Relaxed structures from a DFT study of Cu at the coincidence interface of Mo(110) with Ti-terminated TiN(111)

They can include metastable forms and reference structures, such as a clean host or a free molecule. Learned potentials proposed many of the starting structures, and made any amorphous part.

A periodic cell (CuMo83N39Ti52), relaxed in r2SCAN with the first 40 atoms held:
175
Lattice="7.2762 2.5725 0 -1.819 12.8626 0 1.4082 1.3979 23.1221" pbc="T T T"
N 3.259 3.461 18.85
N 6.189 3.461 18.849
N 0.016 13.747 18.849
N 1.681 6.017 18.855
N 4.643 6.024 18.851
N 7.595 6.029 18.851
N 3.031 8.578 18.867
N 5.992 8.583 18.862
N 7.358 11.148 18.868
N 1.496 11.155 18.86
N 4.421 11.15 18.865
N 2.935 13.741 18.851
N 5.852 13.734 18.855
Ti 1.846 2.611 20.042
Ti 4.768 2.605 20.049
Ti 3.209 5.189 20.025
Ti 6.176 5.189 20.032
Ti 1.546 7.737 20.031
Ti 4.521 7.745 20.024
Ti 7.502 7.755 20.022
Ti 2.92 10.304 20.05
Ti 5.861 10.306 20.041
Ti -0.001 10.304 20.053
Ti 1.472 12.885 20.053
Ti 4.369 12.88 20.054
Ti 5.852 15.462 20.052
Mo 3.229 3.897 22.427
Mo 5.931 3.897 22.409
Mo 2.426 6.517 22.389
Mo 5.132 6.501 22.402
Mo 7.82 6.482 22.423
Mo 1.534 9.121 22.399
Mo 4.26 9.118 22.399
Mo 6.982 9.105 22.392
Mo 0.562 11.66 22.371
Mo 3.323 11.675 22.378
Mo 6.073 11.687 22.39
Mo -0.437 14.193 22.389
Mo 2.311 14.204 22.375
Mo 5.072 14.217 22.37
Mo 0.951 1.244 1.498
Mo 0.052 3.823 1.529
Mo 2.771 3.823 1.519
Mo 5.496 3.819 1.51
Mo 1.89 6.398 1.515
Mo 4.609 6.397 1.523
Mo 0.975 8.976 1.476
Mo 3.71 8.974 1.485
Mo 6.442 8.97 1.496
Mo 0.048 11.543 1.472
Mo 2.78 11.549 1.468
Mo 5.516 11.549 1.473
Mo 1.862 14.108 1.488
Mo 4.594 14.111 1.475
Mo 1.873 2.536 3.732
Mo 4.599 2.539 3.722
Mo 0.961 5.113 3.73
Mo 3.693 5.11 3.735
Mo 6.422 5.111 3.73
Mo 0.05 7.689 3.718
Mo 2.777 7.688 3.721
Mo 5.505 7.688 3.728
Mo -0.856 10.259 3.707
Mo 1.874 10.258 3.707
Mo 4.602 10.257 3.707
Mo 0.958 12.829 3.714
Mo 3.688 12.83 3.711
Mo 5.505 15.401 3.718
Mo 0.959 8.981 5.948
Mo 0.052 11.55 5.946
Mo 2.78 11.547 5.941
Mo 5.501 11.551 5.941
Mo 0.959 1.256 5.962
Mo 0.045 3.828 5.965
Mo 2.777 3.826 5.969
Mo 5.514 3.818 5.98
Mo 1.867 6.403 5.957
Mo 4.594 6.401 5.959
Mo 3.678 8.984 5.96
Mo 6.416 8.977 5.953
Mo 1.874 14.119 5.958
Mo 4.602 14.118 5.96
Mo 4.588 10.262 8.149
Mo 1.871 2.541 8.198
Mo 4.609 2.545 8.203
Mo 0.943 5.111 8.19
Mo 3.676 5.11 8.194
Mo 6.41 5.111 8.196
Mo 0.033 7.691 8.158
Mo 2.757 7.691 8.168
Mo 5.482 7.687 8.179
Mo -0.853 10.255 8.17
Mo 1.837 10.296 8.196
Mo 3.7 12.837 8.179
Mo 0.989 12.861 8.151
Mo 5.554 15.389 8.22
Mo 0.988 1.288 10.393
Mo 2.757 3.813 10.41
Mo 5.509 3.814 10.411
Mo 1.802 6.355 10.384
Mo 4.528 6.368 10.391
Mo 7.267 6.38 10.399
Mo 6.348 8.944 10.386
Mo 0.929 8.956 10.396
Mo 3.637 8.968 10.396
Cu 0.114 11.637 10.405
Mo 2.829 11.576 10.37
Mo 5.529 11.601 10.377
Mo 1.899 14.099 10.405
Mo 4.666 14.162 10.386
Ti 1.803 2.586 12.716
Ti 4.703 2.592 12.726
Ti 0.351 5.172 12.732
Ti 3.274 5.172 12.728
Ti 6.18 5.17 12.723
Ti 1.713 7.742 12.75
Ti 4.681 7.744 12.742
Ti 0.058 10.283 12.716
Ti 1.45 12.872 12.746
Ti 4.363 12.87 12.743
Ti 5.777 15.45 12.701
Ti 3.037 10.293 12.768
Ti 6.015 10.305 12.756
N 3.262 1.728 13.925
N 1.778 4.321 13.917
N 4.697 4.316 13.923
N 7.616 4.307 13.918
N 0.232 6.899 13.912
N 3.184 6.901 13.911
N 6.126 6.899 13.914
N 1.578 9.462 13.92
N 4.548 9.465 13.923
N 0.012 12.018 13.886
N 2.957 12.021 13.94
N 5.909 12.031 13.917
N 4.363 14.593 13.927
Ti 3.223 3.453 15.124
Ti 6.154 3.455 15.122
Ti 1.705 6.041 15.131
Ti 4.643 6.038 15.13
Ti 7.576 6.034 15.127
Ti 0.144 8.605 15.131
Ti 3.094 8.608 15.137
Ti 6.04 8.615 15.134
Ti 1.516 11.167 15.122
Ti 4.473 11.175 15.134
Ti -0.017 13.734 15.114
Ti 2.92 13.737 15.131
Ti 5.865 13.742 15.111
N 1.794 2.595 16.383
N 4.722 2.595 16.386
N 3.2 5.166 16.38
N 6.139 5.168 16.381
N 1.634 7.74 16.389
N 4.583 7.739 16.385
N 7.533 7.737 16.382
N 0.069 10.312 16.393
N 3.013 10.313 16.393
N 5.961 10.312 16.393
N 1.479 12.882 16.39
N 4.413 12.884 16.393
N 5.829 15.455 16.388
Ti 1.749 4.311 17.648
Ti 3.124 6.873 17.644
Ti 6.076 6.878 17.642
Ti 1.564 9.437 17.645
Ti 4.505 9.436 17.646
Ti 7.45 9.44 17.643
Ti 0.049 12.02 17.65
Ti 5.905 12.013 17.648
Ti 4.694 4.313 17.651
Ti 7.634 4.313 17.65
Ti 2.974 12.014 17.651
Ti 1.469 14.601 17.654
Ti 4.4 14.597 17.651

A periodic cell (CuMo83N39Ti52), relaxed in r2SCAN with the first 40 atoms held:
175
Lattice="7.2762 2.5725 0 -1.819 12.8626 0 1.4082 1.3979 23.1221" pbc="T T T"
N 3.259 3.461 18.85
N 6.189 3.461 18.849
N 0.016 13.747 18.849
N 1.681 6.017 18.855
N 4.643 6.024 18.851
N 7.595 6.029 18.851
N 3.031 8.578 18.867
N 5.992 8.583 18.862
N 7.358 11.148 18.868
N 1.496 11.155 18.86
N 4.421 11.15 18.865
N 2.935 13.741 18.851
N 5.852 13.734 18.855
Ti 1.846 2.611 20.042
Ti 4.768 2.605 20.049
Ti 3.209 5.189 20.025
Ti 6.176 5.189 20.032
Ti 1.546 7.737 20.031
Ti 4.521 7.745 20.024
Ti 7.502 7.755 20.022
Ti 2.92 10.304 20.05
Ti 5.861 10.306 20.041
Ti -0.001 10.304 20.053
Ti 1.472 12.885 20.053
Ti 4.369 12.88 20.054
Ti 5.852 15.462 20.052
Mo 3.229 3.897 22.427
Mo 5.931 3.897 22.409
Mo 2.426 6.517 22.389
Mo 5.132 6.501 22.402
Mo 7.82 6.482 22.423
Mo 1.534 9.121 22.399
Mo 4.26 9.118 22.399
Mo 6.982 9.105 22.392
Mo 0.562 11.66 22.371
Mo 3.323 11.675 22.378
Mo 6.073 11.687 22.39
Mo -0.437 14.193 22.389
Mo 2.311 14.204 22.375
Mo 5.072 14.217 22.37
Mo 0.945 1.239 1.496
Mo 0.047 3.819 1.528
Mo 2.767 3.817 1.519
Mo 5.491 3.816 1.51
Mo 1.884 6.392 1.514
Mo 4.603 6.392 1.524
Mo 0.971 8.969 1.476
Mo 3.705 8.969 1.486
Mo 6.433 8.966 1.496
Mo 0.042 11.539 1.471
Mo 2.777 11.542 1.468
Mo 5.513 11.545 1.473
Mo 1.857 14.102 1.489
Mo 4.585 14.107 1.476
Mo 1.861 2.53 3.73
Mo 4.586 2.53 3.724
Mo 0.948 5.103 3.728
Mo 3.68 5.105 3.736
Mo 6.41 5.101 3.73
Mo 0.044 7.678 3.719
Mo 2.767 7.679 3.724
Mo 5.497 7.678 3.728
Mo -0.866 10.249 3.703
Mo 4.592 10.249 3.713
Mo 1.864 10.25 3.708
Mo 0.948 12.82 3.709
Mo 3.682 12.82 3.707
Mo 5.496 15.393 3.719
Mo 0.941 8.962 5.945
Mo 3.671 8.959 5.945
Mo 2.759 11.53 5.949
Mo 5.491 11.533 5.939
Mo 0.947 1.244 5.96
Mo 0.027 3.827 5.976
Mo 2.76 3.819 5.97
Mo 5.494 3.818 5.966
Mo 1.85 6.391 5.957
Mo 4.582 6.389 5.961
Mo 6.4 8.965 5.959
Mo 0.043 11.527 5.956
Mo 1.861 14.105 5.957
Mo 4.584 14.105 5.95
Mo -0.874 10.25 8.146
Mo 1.857 2.528 8.198
Mo 4.587 2.534 8.194
Mo 0.919 5.101 8.201
Mo 3.658 5.097 8.196
Mo 6.399 5.099 8.197
Mo 0.005 7.676 8.166
Mo 2.724 7.655 8.162
Mo 5.429 7.689 8.205
Mo 1.88 10.215 8.191
Mo 4.564 10.246 8.171
Mo 0.947 12.826 8.17
Mo 3.684 12.823 8.166
Mo 5.5 15.4 8.182
Mo 0.994 1.267 10.408
Mo 2.742 3.821 10.41
Mo 5.513 3.819 10.411
Mo 4.522 6.349 10.371
Mo 1.809 6.406 10.398
Mo 7.268 6.388 10.401
Mo 0.807 8.938 10.382
Mo 6.305 8.909 10.391
Mo 5.401 11.48 10.397
Mo 0.072 11.556 10.359
Mo 2.74 11.582 10.359
Mo 1.918 14.143 10.398
Mo 4.656 14.14 10.375
Cu 3.533 8.914 10.455
Ti 1.809 2.598 12.725
Ti 4.704 2.591 12.727
Ti 0.36 5.178 12.73
Ti 3.28 5.181 12.721
Ti 6.186 5.171 12.722
Ti 4.692 7.74 12.699
Ti 3.05 10.312 12.739
Ti 1.427 12.875 12.733
Ti 4.376 12.868 12.744
Ti 5.788 15.446 12.727
Ti 1.711 7.747 12.766
Ti 0.072 10.297 12.755
Ti 6.049 10.319 12.774
N 3.26 1.734 13.93
N 1.781 4.327 13.917
N 4.702 4.32 13.92
N 7.617 4.314 13.925
N 0.246 6.898 13.92
N 3.193 6.904 13.907
N 6.126 6.906 13.902
N 1.597 9.471 13.917
N 4.567 9.473 13.89
N 0.019 12.021 13.93
N 2.958 12.018 13.923
N 5.91 12.033 13.929
N 4.364 14.592 13.93
Ti 3.226 3.463 15.125
Ti 6.153 3.455 15.123
Ti 1.712 6.045 15.131
Ti 4.646 6.045 15.123
Ti 7.575 6.039 15.127
Ti 0.16 8.611 15.14
Ti 3.105 8.617 15.119
Ti 6.038 8.615 15.118
Ti 1.528 11.169 15.129
Ti 4.474 11.169 15.129
Ti -0.015 13.743 15.124
Ti 2.917 13.739 15.124
Ti 5.857 13.738 15.129
N 1.794 2.598 16.384
N 4.723 2.596 16.386
N 3.204 5.169 16.381
N 6.139 5.17 16.38
N 1.642 7.742 16.388
N 4.588 7.742 16.378
N 7.536 7.742 16.38
N 0.073 10.313 16.399
N 3.017 10.31 16.392
N 5.965 10.312 16.392
N 1.481 12.883 16.393
N 4.413 12.883 16.395
N 5.83 15.459 16.391
Ti 1.751 4.31 17.648
Ti 3.124 6.875 17.639
Ti 6.077 6.881 17.64
Ti 1.566 9.437 17.646
Ti 4.505 9.437 17.643
Ti 7.45 9.44 17.642
Ti 4.696 4.314 17.651
Ti 7.633 4.316 17.653
Ti 0.05 12.021 17.653
Ti 2.978 12.016 17.65
Ti 5.906 12.013 17.65
Ti 1.471 14.602 17.654
Ti 4.4 14.598 17.654

A periodic cell (CuMo83N39Ti52), relaxed in r2SCAN with the first 40 atoms held:
175
Lattice="7.2762 2.5725 0 -1.819 12.8626 0 1.4082 1.3979 23.1221" pbc="T T T"
N 3.259 3.461 18.85
N 6.189 3.461 18.849
N 0.016 13.747 18.849
N 1.681 6.017 18.855
N 4.643 6.024 18.851
N 7.595 6.029 18.851
N 3.031 8.578 18.867
N 5.992 8.583 18.862
N 7.358 11.148 18.868
N 1.496 11.155 18.86
N 4.421 11.15 18.865
N 2.935 13.741 18.851
N 5.852 13.734 18.855
Ti 1.846 2.611 20.042
Ti 4.768 2.605 20.049
Ti 3.209 5.189 20.025
Ti 6.176 5.189 20.032
Ti 1.546 7.737 20.031
Ti 4.521 7.745 20.024
Ti 7.502 7.755 20.022
Ti 2.92 10.304 20.05
Ti 5.861 10.306 20.041
Ti -0.001 10.304 20.053
Ti 1.472 12.885 20.053
Ti 4.369 12.88 20.054
Ti 5.852 15.462 20.052
Mo 3.229 3.897 22.427
Mo 5.931 3.897 22.409
Mo 2.426 6.517 22.389
Mo 5.132 6.501 22.402
Mo 7.82 6.482 22.423
Mo 1.534 9.121 22.399
Mo 4.26 9.118 22.399
Mo 6.982 9.105 22.392
Mo 0.562 11.66 22.371
Mo 3.323 11.675 22.378
Mo 6.073 11.687 22.39
Mo -0.437 14.193 22.389
Mo 2.311 14.204 22.375
Mo 5.072 14.217 22.37
Mo 0.942 1.242 1.497
Mo 0.045 3.82 1.526
Mo 2.765 3.817 1.522
Mo 5.49 3.817 1.505
Mo 1.884 6.392 1.513
Mo 4.605 6.392 1.526
Mo 0.969 8.973 1.477
Mo 3.704 8.968 1.482
Mo 6.433 8.966 1.497
Mo 0.04 11.541 1.472
Mo 2.777 11.543 1.467
Mo 5.511 11.544 1.468
Mo 1.854 14.102 1.488
Mo 4.585 14.108 1.478
Mo 1.857 2.529 3.727
Mo 4.587 2.534 3.718
Mo 0.948 5.104 3.732
Mo 3.68 5.101 3.736
Mo 6.417 5.095 3.742
Mo 0.041 7.682 3.716
Mo 2.768 7.679 3.72
Mo 5.496 7.679 3.724
Mo -0.87 10.249 3.7
Mo 1.865 10.252 3.701
Mo 4.583 10.258 3.716
Mo 0.946 12.823 3.704
Mo 3.68 12.824 3.702
Mo 5.49 15.394 3.717
Mo 0.94 8.966 5.938
Mo 3.672 8.963 5.941
Mo 0.027 11.535 5.926
Mo 5.487 11.539 5.934
Mo 1.865 14.114 5.931
Mo 4.581 14.109 5.941
Mo 0.974 1.227 5.996
Mo 0.024 3.817 5.962
Mo 2.76 3.815 5.965
Mo 5.489 3.815 5.964
Mo 1.848 6.389 5.959
Mo 4.576 6.389 5.963
Mo 6.397 8.963 5.952
Mo 2.732 11.556 5.964
Mo 1.846 10.244 8.134
Mo -0.849 10.286 8.141
Mo 4.562 10.261 8.138
Mo 3.688 12.824 8.147
Mo 1.834 2.549 8.19
Mo 4.544 2.493 8.186
Mo 0.916 5.098 8.189
Mo 3.659 5.092 8.194
Mo 6.383 5.081 8.199
Mo -0.001 7.684 8.158
Mo 2.729 7.673 8.169
Mo 5.46 7.674 8.183
Cu 0.947 12.86 8.165
Mo 5.476 15.393 8.181
Mo 2.711 11.583 10.298
Mo 1.017 1.241 10.368
Mo 2.738 3.803 10.406
Mo 5.503 3.821 10.414
Mo 1.763 6.346 10.381
Mo 4.504 6.354 10.391
Mo 7.256 6.363 10.404
Mo 3.578 8.934 10.384
Mo 6.307 8.927 10.381
Mo 0.847 8.955 10.393
Mo 0.007 11.546 10.358
Mo 5.423 11.534 10.387
Mo 1.923 14.136 10.397
Mo 4.634 14.145 10.374
Ti 1.809 2.594 12.721
Ti 4.711 2.598 12.733
Ti 0.354 5.174 12.73
Ti 3.279 5.174 12.725
Ti 6.189 5.171 12.724
Ti 1.729 7.743 12.748
Ti 4.689 7.747 12.738
Ti 3.051 10.3 12.735
Ti 1.436 12.882 12.729
Ti 4.382 12.864 12.74
Ti 5.792 15.446 12.72
Ti 0.078 10.287 12.767
Ti 6.031 10.308 12.759
N 3.263 1.736 13.926
N 1.782 4.322 13.916
N 4.701 4.321 13.924
N 7.621 4.312 13.922
N 0.244 6.901 13.912
N 3.193 6.903 13.91
N 6.13 6.902 13.912
N 1.602 9.463 13.922
N 4.556 9.47 13.912
N 0.022 12.02 13.922
N 2.959 12.025 13.916
N 5.911 12.028 13.928
N 4.371 14.592 13.925
Ti 3.229 3.46 15.128
Ti 6.158 3.455 15.123
Ti 1.71 6.042 15.131
Ti 4.647 6.041 15.129
Ti 7.577 6.036 15.126
Ti 0.151 8.607 15.138
Ti 3.099 8.615 15.131
Ti 6.046 8.615 15.134
Ti 1.529 11.172 15.129
Ti 4.475 11.175 15.131
Ti -0.01 13.74 15.121
Ti 2.922 13.739 15.122
Ti 5.861 13.742 15.129
N 1.796 2.597 16.383
N 4.724 2.596 16.386
N 3.203 5.168 16.381
N 6.141 5.169 16.382
N 1.639 7.74 16.389
N 4.588 7.741 16.384
N 7.536 7.741 16.381
N 0.076 10.312 16.396
N 3.018 10.312 16.394
N 5.964 10.312 16.392
N 1.483 12.884 16.392
N 4.414 12.883 16.393
N 5.832 15.457 16.39
Ti 1.75 4.311 17.648
Ti 3.126 6.874 17.641
Ti 6.078 6.878 17.643
Ti 1.566 9.437 17.647
Ti 4.505 9.437 17.644
Ti 7.451 9.441 17.643
Ti 2.977 12.016 17.648
Ti 5.907 12.012 17.648
Ti 4.696 4.313 17.651
Ti 7.634 4.313 17.652
Ti 0.05 12.02 17.652
Ti 1.472 14.601 17.654
Ti 4.4 14.597 17.653

A slab (CuMo84N39Ti52, net moment 7.2 μB), relaxed in r2SCAN with the first 40 atoms held:
176
Lattice="7.2762 2.5725 0 -1.819 12.8626 0 0 0 33.65" pbc="T T F"
N 1.835 0.884 12.577
N 0.319 3.456 12.578
N 3.259 3.461 12.578
N 6.189 3.461 12.577
N 1.681 6.017 12.583
N 4.643 6.024 12.578
N 0.082 8.575 12.595
N 3.031 8.578 12.595
N 5.992 8.583 12.59
N -1.424 11.161 12.583
N 1.496 11.155 12.588
N 4.421 11.15 12.592
N 2.935 13.741 12.579
Ti 1.846 2.611 13.77
Ti 4.768 2.605 13.777
Ti 0.226 5.182 13.75
Ti 3.209 5.189 13.752
Ti 6.176 5.189 13.76
Ti 1.546 7.737 13.759
Ti 4.521 7.745 13.751
Ti -0.001 10.304 13.781
Ti 2.92 10.304 13.777
Ti 5.861 10.306 13.769
Ti -1.424 12.889 13.78
Ti 1.472 12.885 13.781
Ti 4.369 12.88 13.781
Mo 1.382 1.33 16.116
Mo 5.931 3.897 16.137
Mo -0.294 6.532 16.12
Mo 2.426 6.517 16.117
Mo 5.132 6.501 16.129
Mo -1.203 9.114 16.118
Mo 1.534 9.121 16.127
Mo 4.26 9.118 16.127
Mo 0.562 11.66 16.099
Mo 3.323 11.675 16.106
Mo 2.311 14.204 16.103
Mo 5.072 14.217 16.098
Mo 0.544 3.909 16.151
Mo 3.229 3.897 16.155
Cu 1.6 11.199 4.62
Ti 1.792 2.604 6.496
Ti 4.73 2.606 6.495
Ti 0.253 5.174 6.495
Ti 3.193 5.177 6.496
Ti 6.13 5.179 6.494
Ti 4.586 7.748 6.495
Ti 1.648 7.757 6.489
Ti 0.105 10.322 6.512
Ti 3.047 10.319 6.518
Ti 5.984 10.324 6.496
Ti -1.419 12.892 6.489
Ti 1.509 12.899 6.516
Ti 4.437 12.893 6.487
N 0.34 1.744 7.63
N 3.277 1.757 7.64
N 1.743 4.318 7.632
N 4.68 4.319 7.632
N 0.198 6.887 7.629
N 3.134 6.889 7.63
N 6.078 6.891 7.632
N 1.59 9.457 7.639
N 4.542 9.453 7.64
N 0.053 12.033 7.639
N 2.993 12.032 7.642
N 5.919 12.028 7.637
N 4.397 14.607 7.629
Ti 0.29 3.459 8.849
Ti 6.165 3.458 8.849
Ti 1.684 6.03 8.85
Ti 4.626 6.031 8.849
Ti 1.823 0.886 8.856
Ti 3.229 3.459 8.85
Ti 0.136 8.595 8.856
Ti 3.077 8.597 8.856
Ti 6.017 8.6 8.851
Ti -1.403 11.171 8.854
Ti 1.534 11.169 8.865
Ti 4.476 11.169 8.857
Ti 2.94 13.747 8.856
N 1.788 2.602 10.113
N 4.723 2.602 10.114
N 0.242 5.167 10.112
N 3.186 5.171 10.112
N 6.128 5.171 10.11
N 1.625 7.738 10.116
N 4.572 7.738 10.114
N 0.078 10.31 10.122
N 3.017 10.309 10.123
N 5.958 10.308 10.12
N -1.441 12.889 10.114
N 1.49 12.889 10.12
N 4.42 12.885 10.119
Ti 0.354 1.742 11.384
Ti 3.289 1.742 11.386
Ti 1.744 4.31 11.379
Ti 4.69 4.314 11.382
Ti 0.168 6.869 11.375
Ti 3.117 6.874 11.374
Ti 6.071 6.878 11.376
Ti 1.562 9.44 11.381
Ti 4.5 9.439 11.379
Ti 0.05 12.024 11.383
Ti 2.976 12.02 11.382
Ti 5.905 12.016 11.379
Ti 4.4 14.6 11.382
Mo 2.362 2.641 18.342
Mo 5.092 2.641 18.332
Mo 0.578 7.796 18.343
Mo -0.346 10.374 18.319
Mo 2.389 10.373 18.323
Mo 5.123 10.371 18.331
Mo -1.272 12.935 18.322
Mo 1.461 12.939 18.317
Mo 4.195 12.944 18.316
Mo -0.368 2.645 18.351
Mo 1.465 5.224 18.371
Mo 4.185 5.221 18.363
Mo 3.304 7.796 18.358
Mo 6.024 7.797 18.369
Mo 1.462 1.358 20.56
Mo 0.56 3.931 20.573
Mo 3.287 3.93 20.57
Mo 6.012 3.93 20.565
Mo -0.352 6.513 20.57
Mo 2.377 6.51 20.572
Mo 5.107 6.506 20.573
Mo -1.256 9.083 20.556
Mo 1.471 9.085 20.56
Mo 4.197 9.085 20.566
Mo 0.56 11.652 20.552
Mo 3.29 11.654 20.553
Mo 2.373 14.222 20.556
Mo 5.104 14.223 20.553
Mo -0.35 2.648 22.802
Mo 2.378 2.648 22.799
Mo 5.107 2.647 22.796
Mo 1.469 5.222 22.801
Mo 4.198 5.222 22.802
Mo 0.559 7.796 22.798
Mo 3.288 7.795 22.799
Mo 6.016 7.795 22.8
Mo -0.352 10.367 22.791
Mo 2.377 10.367 22.793
Mo 5.106 10.368 22.796
Mo -1.259 12.937 22.794
Mo 1.468 12.938 22.793
Mo 4.196 12.939 22.791
Mo 1.47 1.36 25.036
Mo 0.56 3.933 25.04
Mo 3.289 3.933 25.039
Mo 6.018 3.933 25.037
Mo -0.352 6.509 25.04
Mo 2.377 6.508 25.041
Mo 5.106 6.507 25.041
Mo -1.262 9.083 25.034
Mo 1.466 9.082 25.036
Mo 4.195 9.082 25.038
Mo 0.559 11.653 25.032
Mo 3.287 11.655 25.033
Mo 2.379 14.224 25.034
Mo 5.107 14.225 25.033
Mo -0.346 2.648 27.163
Mo 2.381 2.649 27.163
Mo 5.109 2.648 27.162
Mo 1.47 5.222 27.163
Mo 4.2 5.222 27.163
Mo 0.556 7.795 27.162
Mo 3.286 7.795 27.163
Mo 6.015 7.795 27.162
Mo -0.354 10.367 27.162
Mo 2.373 10.367 27.161
Mo 5.102 10.368 27.161
Mo -1.258 12.937 27.161
Mo 1.468 12.939 27.16
Mo 4.195 12.939 27.161

A slab (CuMo84N39Ti52, net moment 7.3 μB), relaxed in r2SCAN with the first 40 atoms held:
176
Lattice="7.2762 2.5725 0 -1.819 12.8626 0 0 0 33.65" pbc="T T F"
N 1.835 0.884 12.577
N 0.319 3.456 12.578
N 3.259 3.461 12.578
N 6.189 3.461 12.577
N 1.681 6.017 12.583
N 4.643 6.024 12.578
N 0.082 8.575 12.595
N 3.031 8.578 12.595
N 5.992 8.583 12.59
N -1.424 11.161 12.583
N 1.496 11.155 12.588
N 4.421 11.15 12.592
N 2.935 13.741 12.579
Ti 1.846 2.611 13.77
Ti 4.768 2.605 13.777
Ti 0.226 5.182 13.75
Ti 3.209 5.189 13.752
Ti 6.176 5.189 13.76
Ti 1.546 7.737 13.759
Ti 4.521 7.745 13.751
Ti -0.001 10.304 13.781
Ti 2.92 10.304 13.777
Ti 5.861 10.306 13.769
Ti -1.424 12.889 13.78
Ti 1.472 12.885 13.781
Ti 4.369 12.88 13.781
Mo 1.382 1.33 16.116
Mo 5.931 3.897 16.137
Mo -0.294 6.532 16.12
Mo 2.426 6.517 16.117
Mo 5.132 6.501 16.129
Mo -1.203 9.114 16.118
Mo 1.534 9.121 16.127
Mo 4.26 9.118 16.127
Mo 0.562 11.66 16.099
Mo 3.323 11.675 16.106
Mo 2.311 14.204 16.103
Mo 5.072 14.217 16.098
Mo 0.544 3.909 16.151
Mo 3.229 3.897 16.155
Cu 3.079 6.871 4.602
Ti 1.8 2.602 6.497
Ti 4.73 2.603 6.501
Ti 0.252 5.182 6.487
Ti 3.195 5.186 6.514
Ti 6.128 5.175 6.487
Ti 4.575 7.745 6.506
Ti 1.654 7.752 6.518
Ti 0.106 10.32 6.501
Ti 3.041 10.322 6.49
Ti 5.986 10.324 6.501
Ti -1.425 12.888 6.496
Ti 1.506 12.896 6.5
Ti 4.444 12.899 6.498
N 0.339 1.747 7.628
N 3.279 1.744 7.638
N 1.738 4.316 7.629
N 4.686 4.314 7.634
N 0.192 6.886 7.634
N 6.085 6.89 7.625
N 1.591 9.466 7.64
N 4.531 9.464 7.633
N 0.056 12.031 7.639
N 2.991 12.028 7.635
N 5.928 12.032 7.638
N 4.395 14.607 7.638
N 3.137 6.89 7.668
Ti 0.289 3.459 8.843
Ti 1.823 0.885 8.854
Ti 3.229 3.458 8.854
Ti 6.165 3.458 8.851
Ti 1.675 6.025 8.859
Ti 4.634 6.027 8.858
Ti 0.135 8.599 8.858
Ti 3.076 8.608 8.865
Ti 6.018 8.601 8.851
Ti -1.4 11.17 8.857
Ti 1.536 11.169 8.855
Ti 4.473 11.168 8.853
Ti 2.94 13.744 8.855
N 1.789 2.6 10.113
N 4.723 2.6 10.115
N 0.239 5.166 10.113
N 3.187 5.169 10.115
N 6.13 5.169 10.113
N 1.625 7.738 10.12
N 4.572 7.739 10.117
N 0.08 10.311 10.122
N 3.017 10.314 10.123
N 5.957 10.309 10.119
N -1.44 12.888 10.117
N 1.49 12.888 10.119
N 4.421 12.886 10.12
Ti 0.354 1.743 11.384
Ti 3.289 1.742 11.386
Ti 1.745 4.309 11.379
Ti 4.69 4.313 11.384
Ti 0.168 6.869 11.377
Ti 3.118 6.873 11.377
Ti 6.071 6.879 11.375
Ti 1.561 9.441 11.381
Ti 4.501 9.439 11.378
Ti 0.05 12.024 11.383
Ti 2.977 12.019 11.381
Ti 5.904 12.016 11.38
Ti 4.4 14.601 11.384
Mo 2.362 2.641 18.341
Mo 5.092 2.641 18.331
Mo 0.579 7.797 18.343
Mo -0.346 10.374 18.319
Mo 2.39 10.373 18.323
Mo 5.124 10.371 18.331
Mo -1.272 12.935 18.322
Mo 1.461 12.94 18.317
Mo 4.195 12.944 18.316
Mo -0.368 2.645 18.351
Mo 1.465 5.224 18.371
Mo 4.184 5.221 18.363
Mo 3.304 7.796 18.357
Mo 6.023 7.797 18.369
Mo 1.462 1.359 20.56
Mo 0.56 3.931 20.572
Mo 3.287 3.93 20.569
Mo 6.012 3.93 20.565
Mo -0.352 6.513 20.569
Mo 2.378 6.51 20.572
Mo 5.108 6.507 20.573
Mo -1.256 9.083 20.556
Mo 1.47 9.085 20.561
Mo 4.196 9.086 20.565
Mo 0.56 11.652 20.552
Mo 3.291 11.654 20.553
Mo 2.373 14.222 20.556
Mo 5.104 14.223 20.553
Mo -0.35 2.649 22.802
Mo 2.379 2.648 22.799
Mo 5.108 2.648 22.796
Mo 1.469 5.223 22.801
Mo 4.197 5.222 22.802
Mo 0.559 7.796 22.798
Mo 3.288 7.796 22.799
Mo 6.016 7.795 22.8
Mo -0.352 10.367 22.791
Mo 2.377 10.368 22.793
Mo 5.106 10.368 22.796
Mo -1.259 12.937 22.794
Mo 1.468 12.938 22.792
Mo 4.196 12.939 22.791
Mo 1.47 1.361 25.035
Mo 0.56 3.934 25.041
Mo 3.289 3.933 25.039
Mo 6.018 3.933 25.037
Mo -0.352 6.509 25.04
Mo 2.377 6.508 25.041
Mo 5.106 6.508 25.041
Mo -1.262 9.083 25.035
Mo 1.466 9.083 25.036
Mo 4.195 9.083 25.038
Mo 0.559 11.654 25.032
Mo 3.287 11.655 25.033
Mo 2.379 14.224 25.034
Mo 5.107 14.225 25.033
Mo -0.347 2.649 27.163
Mo 2.382 2.649 27.163
Mo 5.11 2.648 27.162
Mo 1.47 5.223 27.163
Mo 4.2 5.222 27.163
Mo 0.556 7.796 27.162
Mo 3.285 7.795 27.162
Mo 6.015 7.795 27.163
Mo -0.354 10.367 27.161
Mo 2.374 10.368 27.161
Mo 5.103 10.368 27.162
Mo -1.258 12.938 27.161
Mo 1.469 12.939 27.161
Mo 4.196 12.939 27.161
